Relaxed crystal structures

Mg5Rh6Tl (Immm), relaxed in r2SCAN:
{"group": "Immm", "cell": {"a": 4.41, "b": 6.268, "c": 13.226}, "sites": [["Mg", "2a", 0, 0, 0], ["Mg", "4i", 0, 0, 0.3336], ["Mg", "4j", 0.5, 0, 0.1679], ["Rh", "4h", 0, 0.2592, 0.5], ["Rh", "8l", 0, 0.2456, 0.1689], ["Tl", "2d", 0.5, 0, 0.5]]}

Mg2Rh3Be (Cmmm), relaxed in r2SCAN:
{"group": "Cmmm", "cell": {"a": 4.205, "b": 12.552, "c": 6.081}, "sites": [["Mg", "2a", 0, 0, 0], ["Mg", "2d", 0, 0, 0.5], ["Mg", "4i", 0, 0.3347, 0], ["Rh", "4l", 0, 0.5, 0.2655], ["Rh", "8n", 0, 0.1754, 0.2781], ["Be", "4j", 0, 0.3405, 0.5]]}

MgRhB (Pnma), relaxed in r2SCAN:
{"group": "Pnma", "cell": {"a": 6.367, "b": 3.509, "c": 6.602}, "sites": [["Mg", "4c", 0.0232, 0.25, 0.1699], ["Rh", "4c", 0.1606, 0.25, 0.559], ["B", "4c", 0.8031, 0.25, 0.6183]]}

Mg2Rh2B (Cmmm), relaxed in r2SCAN:
{"group": "Cmmm", "cell": {"a": 9.191, "b": 10.547, "c": 2.894}, "sites": [["Mg", "4e", 0.25, 0.25, 0], ["Mg", "4j", 0, 0.3657, 0.5], ["Rh", "4g", 0.2809, 0, 0], ["Rh", "4i", 0, 0.1281, 0], ["B", "4h", 0.1105, 0, 0.5]]}

Mg2Rh2B (Cmmm), relaxed in r2SCAN:
{"group": "Cmmm", "cell": {"a": 5.801, "b": 8.229, "c": 2.983}, "sites": [["Mg", "4i", 0, 0.2902, 0], ["Rh", "4h", 0.2388, 0, 0.5], ["B", "2a", 0, 0, 0]]}

Mg2Rh2B (Immm), relaxed in r2SCAN:
{"group": "Immm", "cell": {"a": 8.374, "b": 5.65, "c": 3.015}, "sites": [["Mg", "4f", 0.2847, 0, 0.5], ["Rh", "4h", 0, 0.2473, 0.5], ["B", "2a", 0, 0, 0]]}

Mg2Rh3B2 (Cmmm), relaxed in r2SCAN:
{"group": "Cmmm", "cell": {"a": 3.015, "b": 19.593, "c": 2.921}, "sites": [["Rh", "2d", 0, 0, 0.5], ["Rh", "4j", 0, 0.1843, 0.5], ["Mg", "4i", 0, 0.416, 0], ["B", "4i", 0, 0.2766, 0]]}

MgRhB (Fddd), relaxed in r2SCAN:
{"group": "Fddd", "origin": 1, "cell": {"a": 5.129, "b": 9.442, "c": 12.278}, "sites": [["Mg", "16g", 0, 0, 0.3871], ["Rh", "16g", 0, 0, 0.1657], ["B", "16f", 0, 0.0983, 0]]}

Mg2Rh2B (I4/mmm), relaxed in PBEsol:
{"group": "I4/mmm", "cell": {"a": 4.121, "c": 8.145}, "sites": [["Mg", "4e", 0, 0, 0.2874], ["Rh", "4c", 0, 0.5, 0], ["B", "2a", 0, 0, 0]]}

Mg2Rh2B (Cmce), relaxed in r2SCAN:
{"group": "Cmce", "cell": {"a": 5.845, "b": 8.161, "c": 5.855}, "sites": [["Mg", "8f", 0, 0.2892, 0.977], ["Rh", "8e", 0.25, -0.0094, 0.25], ["B", "4a", 0, 0, 0]]}
